Relaxed structures: P6/mmm YSi2(10-11) on Cmc21 Ca3Ti2O7(110)

5 cells of YSi2(10-11) on 2 of Ca3Ti2O7(110), with [10-1-2] along [001]; the film is strained by +2.4% and −0.9% in the plane and +0.0% along its normal. The learned potential PET-MAD placed the film on the substrate, for up to three pairs of terminations. DFT then relaxed up to 6 Å on each side of the interface, with the rest of the substrate held and the rest of the film rigid, and the same atoms of each slab alone.

The interface (48 Ca, 112 O, 50 Si, 32 Ti and 25 Y atoms), relaxed in r2SCAN+rVV10:
267
Lattice="-10.8714 0 0 -5.4357 -10.0736 0 0 0 48" pbc="T T F"
O -10.204 -3.289 7.089
O -4.768 -3.289 7.089
Ca -11.339 -1.431 7.596
O -8.171 -1.403 7.557
Ca -5.903 -1.431 7.596
O -2.736 -1.403 7.557
O -13.544 -5.003 8
O -8.108 -5.003 8
Ti -8.674 -3.113 8.001
Ti -3.239 -3.113 8.001
O -10.164 -6.966 8.139
O -4.728 -6.966 8.139
Ca -11.26 -4.888 8.364
Ca -5.824 -4.888 8.364
Ti -14.104 -6.56 9.008
Ti -8.668 -6.56 9.008
O -12.18 -2.906 9.205
O -6.745 -2.906 9.205
Ca -11.303 -8.255 9.621
Ca -5.867 -8.255 9.621
O -9.448 -2.791 9.641
O -4.013 -2.791 9.641
O -10.93 -0.443 9.583
O -5.494 -0.443 9.583
O -13.645 -8.304 9.668
O -8.209 -8.304 9.668
Ca -8.537 -0.573 9.851
Ca -3.101 -0.573 9.851
O -12.211 -6.064 10.103
O -6.775 -6.064 10.103
O -9.472 -5.834 10.482
O -4.036 -5.834 10.482
Ti -11.138 -2.187 10.585
Ti -5.703 -2.187 10.585
Ca -8.164 -3.999 11.14
Ca -2.728 -3.999 11.14
O -11.184 -3.881 11.521
O -5.748 -3.881 11.521
Ti -11.148 -5.845 11.614
Ti -5.712 -5.845 11.614
O -7.191 -1.534 11.58
O -1.755 -1.534 11.58
O -10.923 -7.787 11.819
O -5.487 -7.787 11.819
Ca -13.99 -7.511 12.007
Ca -8.555 -7.511 12.007
O -9.908 -1.467 12.016
O -4.472 -1.467 12.016
Ca -11.279 -9.809 12.771
Ca -5.843 -9.809 12.771
O -12.639 -5.763 12.782
O -7.203 -5.763 12.782
O -13.692 -9.544 13.002
O -8.257 -9.544 13.002
O -9.921 -5.65 13.189
O -4.486 -5.65 13.189
Ti -8.381 -1.397 13.186
Ti -2.946 -1.397 13.186
O -8.439 -3.358 13.337
O -3.004 -3.358 13.337
Ca -10.875 -3.25 13.728
Ca -5.439 -3.25 13.728
Ti -8.381 -5.116 14.221
Ti -2.946 -5.116 14.221
O -6.779 -1.375 14.366
O -1.343 -1.375 14.366
Ca -11.279 -6.753 14.723
Ca -5.843 -6.753 14.723
O -9.497 -1.263 14.769
O -4.061 -1.263 14.769
O -10.974 -9.001 14.954
O -5.539 -9.001 14.954
O -13.692 -6.862 15.058
O -8.257 -6.862 15.058
O -12.215 -4.526 15.243
O -6.779 -4.526 15.243
Ca -13.996 -9.109 15.288
Ca -8.561 -9.109 15.288
O -9.497 -4.413 15.645
O -4.061 -4.413 15.645
Ti -11.099 -0.673 15.791
Ti -5.664 -0.673 15.791
Ca -8.157 -2.539 16.283
Ca -2.721 -2.539 16.283
O -11.157 -2.43 16.674
O -5.721 -2.43 16.674
Ti -11.099 -4.391 16.825
Ti -5.664 -4.391 16.825
O -7.203 -0.139 16.823
O -1.768 -0.139 16.823
O -10.974 -6.319 17.01
O -5.539 -6.319 17.01
Ca -13.997 -6.053 17.24
Ca -8.561 -6.053 17.24
O -9.921 -0.026 17.229
O -4.486 -0.026 17.229
Ca -11.279 -8.362 17.973
Ca -5.843 -8.362 17.973
O -12.639 -4.316 17.985
O -7.203 -4.316 17.985
O -13.692 -8.097 18.204
O -8.257 -8.097 18.204
Ti -13.817 -10.024 18.388
Ti -8.381 -10.024 18.388
O -9.921 -4.202 18.391
O -4.486 -4.202 18.391
O -8.439 -1.911 18.539
O -3.004 -1.911 18.539
Ca -10.875 -1.802 18.93
Ca -5.439 -1.802 18.93
Ti -8.381 -3.669 19.423
Ti -2.946 -3.669 19.423
O -12.215 -10.002 19.568
O -6.779 -10.002 19.568
Ca -11.279 -5.306 19.925
Ca -5.843 -5.306 19.925
O -14.933 -9.889 19.971
O -9.497 -9.889 19.971
O -10.974 -7.553 20.156
O -5.539 -7.553 20.156
O -13.692 -5.414 20.26
O -8.257 -5.414 20.26
O -12.215 -3.078 20.445
O -6.779 -3.078 20.445
Ca -13.997 -7.662 20.49
Ca -8.561 -7.662 20.49
O -9.497 -2.966 20.847
O -4.061 -2.966 20.847
Ti -11.099 -9.299 20.993
Ti -5.664 -9.299 20.993
Ca -8.157 -1.092 21.485
Ca -2.721 -1.092 21.485
O -11.157 -0.983 21.876
O -5.721 -0.983 21.876
O -12.639 -8.765 22.025
O -7.203 -8.765 22.025
Ti -11.099 -2.944 22.027
Ti -5.663 -2.944 22.027
O -10.974 -4.871 22.212
O -5.539 -4.871 22.212
Ca -8.56 -4.606 22.425
Ca -3.103 -4.607 22.42
O -15.357 -8.651 22.466
O -9.905 -8.604 22.455
Ca -5.815 -6.894 23.149
O -1.833 -2.775 23.096
Ca -11.265 -6.876 23.209
O -7.236 -2.879 23.177
O -13.653 -6.633 23.396
O -8.146 -6.611 23.441
Ti -13.841 -8.544 23.584
Ti -8.402 -8.502 23.575
O -4.499 -2.835 23.634
O -9.977 -2.694 23.611
O -8.388 -0.443 23.726
O -3.139 -0.446 23.908
Ca -10.824 -0.402 24.044
Ca -5.562 -0.407 24.147
Ti -2.945 -2.277 24.536
Ti -8.359 -2.183 24.581
O -6.671 -8.629 24.718
O -12.173 -8.496 24.76
O -14.825 -8.329 25.225
O -9.363 -8.216 25.194
Ca -5.879 -3.917 25.233
Ca -11.011 -3.863 25.334
O -5.537 -6.139 25.416
O -2.521 -4.046 25.377
O -10.9 -6.142 25.469
O -8.478 -3.939 25.465
O -6.765 -1.797 25.596
Ca -13.742 -6.252 25.695
O -1.348 -1.496 25.668
Ca -8.494 -6.189 25.81
O -9.493 -1.353 26.041
Ti -5.769 -7.858 26.101
O -4.071 -1.945 26.138
Ti -11.115 -7.978 26.152
Ca -8.464 -9.845 26.482
O -10.774 -9.781 26.67
Ca -13.77 -9.473 26.991
O -7.239 -7.692 27.214
Ti -5.692 -1.66 27.229
Ti -11.092 -1.146 27.157
O -5.225 -9.278 27.319
O -12.409 -7.455 27.387
Ca -2.597 -3.067 27.37
Ca -8.461 -2.818 27.523
O -6.23 -3.512 27.594
O -11.146 -2.928 27.701
O -7.132 -0.95 28.109
O -1.727 -0.748 28.25
Y -6.611 -8.745 29.116
Si -4.289 -6.528 29.239
Si -9.731 -8.603 29.383
Si -9.638 -4.822 29.374
Y -12.103 -6.742 29.526
Si -4.327 -2.343 29.6
Y -6.435 -4.477 29.737
Si -9.651 -0.698 29.719
Si -3.31 -4.491 29.975
Y -11.874 -2.45 29.992
Y -6.624 -0.552 30.177
Si -14.377 -8.572 30.25
Si -8.751 -6.705 30.338
Si -8.852 -2.78 30.48
Si -3.553 -0.399 30.551
Si -12.867 -4.567 31.989
Si -12.839 -8.539 32.09
Si -7.227 -6.643 32.056
Si -1.848 -0.556 32.1
Si -7.308 -2.584 32.225
Y -4.207 -6.592 32.545
Y -9.657 -4.662 32.605
Y -4.25 -2.563 32.642
Y -9.721 -8.591 32.654
Y -9.649 -0.605 32.653
Si -11.963 -6.539 32.912
Si -6.497 -4.633 32.94
Si -6.511 -8.63 32.986
Si -11.999 -2.619 33.006
Si -6.6 -0.489 33.08
Si -4.99 -8.649 34.773
Si -10.426 -6.634 34.773
Si -4.99 -4.619 34.773
Si -10.425 -2.605 34.773
Si -4.99 -0.59 34.773
Y -12.74 -8.649 35.218
Y -7.304 -6.634 35.218
Y -12.74 -4.62 35.218
Y -7.304 -2.605 35.218
Y -1.868 -0.59 35.218
Si -9.611 -8.648 35.66
Si -4.175 -6.633 35.66
Si -9.611 -4.618 35.66
Si -4.175 -2.604 35.66
Si -9.611 -0.589 35.66
Si -7.991 -8.653 37.387
Si -13.427 -6.638 37.387
Si -7.991 -4.623 37.387
Si -2.556 -2.609 37.387
Si -7.991 -0.594 37.387
Y -4.873 -8.652 37.831
Y -10.309 -6.637 37.831
Y -4.873 -4.622 37.831
Y -10.309 -2.607 37.831
Y -4.873 -0.593 37.831
Si -12.543 -8.654 38.235
Si -7.107 -6.639 38.235
Si -12.543 -4.624 38.235
Si -7.107 -2.609 38.235
Si -1.671 -0.595 38.235
Si -11.239 -8.659 40.248
Si -5.804 -6.645 40.248
Si -11.239 -4.63 40.248
Si -5.804 -2.615 40.248
Si -0.368 -0.6 40.248
Y -8.083 -8.656 40.287
Y -13.519 -6.642 40.287
Y -8.083 -4.627 40.287
Y -2.647 -2.612 40.287
Y -8.083 -0.598 40.287
Si -4.776 -8.658 40.968
Si -10.212 -6.643 40.968
Si -4.776 -4.628 40.968
Si -10.212 -2.614 40.968
Si -4.776 -0.599 40.968

The strained slab of P6/mmm YSi2(10-11) alone (50 Si and 25 Y atoms), relaxed in r2SCAN+rVV10:
75
Lattice="-10.8714 0 0 -5.4357 -10.0736 0 0 0 25.6" pbc="T T F"
Si -9.746 -8.556 7.039
Si -4.311 -6.542 7.04
Si -9.746 -4.527 7.04
Si -4.311 -2.512 7.04
Si -9.746 -0.497 7.04
Si -14.145 -8.564 7.725
Y -6.468 -8.555 7.713
Y -11.903 -6.54 7.713
Si -8.71 -6.549 7.726
Y -6.468 -4.525 7.713
Si -3.274 -4.534 7.725
Y -11.903 -2.51 7.713
Si -8.71 -2.52 7.726
Y -6.468 -0.495 7.713
Si -3.274 -0.505 7.726
Si -12.85 -8.581 9.766
Si -7.414 -6.567 9.766
Si -12.85 -4.552 9.766
Si -7.414 -2.537 9.766
Si -1.978 -0.523 9.766
Y -9.645 -8.579 10.197
Y -4.209 -6.565 10.197
Y -9.645 -4.55 10.197
Y -4.209 -2.535 10.197
Y -9.645 -0.52 10.197
Si -6.502 -8.585 10.594
Si -11.938 -6.57 10.594
Si -6.502 -4.556 10.594
Si -11.938 -2.541 10.594
Si -6.502 -0.526 10.593
Si -4.936 -8.601 12.363
Si -10.372 -6.586 12.363
Si -4.936 -4.572 12.363
Si -10.372 -2.557 12.363
Si -4.936 -0.542 12.363
Y -12.686 -8.601 12.808
Y -7.251 -6.587 12.808
Y -12.686 -4.572 12.808
Y -7.251 -2.557 12.808
Y -1.815 -0.542 12.808
Si -9.558 -8.6 13.25
Si -4.122 -6.585 13.25
Si -9.558 -4.571 13.25
Si -4.122 -2.556 13.25
Si -9.558 -0.541 13.25
Si -7.938 -8.605 14.977
Si -13.374 -6.59 14.977
Si -7.938 -4.575 14.977
Si -2.502 -2.561 14.977
Si -7.938 -0.546 14.977
Y -4.82 -8.604 15.422
Y -10.255 -6.589 15.422
Y -4.82 -4.574 15.422
Y -10.255 -2.56 15.422
Y -4.82 -0.545 15.422
Si -12.489 -8.606 15.825
Si -7.054 -6.591 15.825
Si -12.489 -4.576 15.825
Si -7.054 -2.562 15.825
Si -1.618 -0.547 15.825
Si -11.186 -8.611 17.838
Si -5.75 -6.597 17.838
Si -11.186 -4.582 17.838
Si -5.75 -2.567 17.838
Si -0.315 -0.553 17.838
Y -8.03 -8.609 17.877
Y -13.465 -6.594 17.877
Y -8.03 -4.579 17.877
Y -2.594 -2.564 17.877
Y -8.03 -0.55 17.877
Si -4.723 -8.61 18.558
Si -10.159 -6.595 18.558
Si -4.723 -4.58 18.558
Si -10.159 -2.566 18.558
Si -4.723 -0.551 18.558
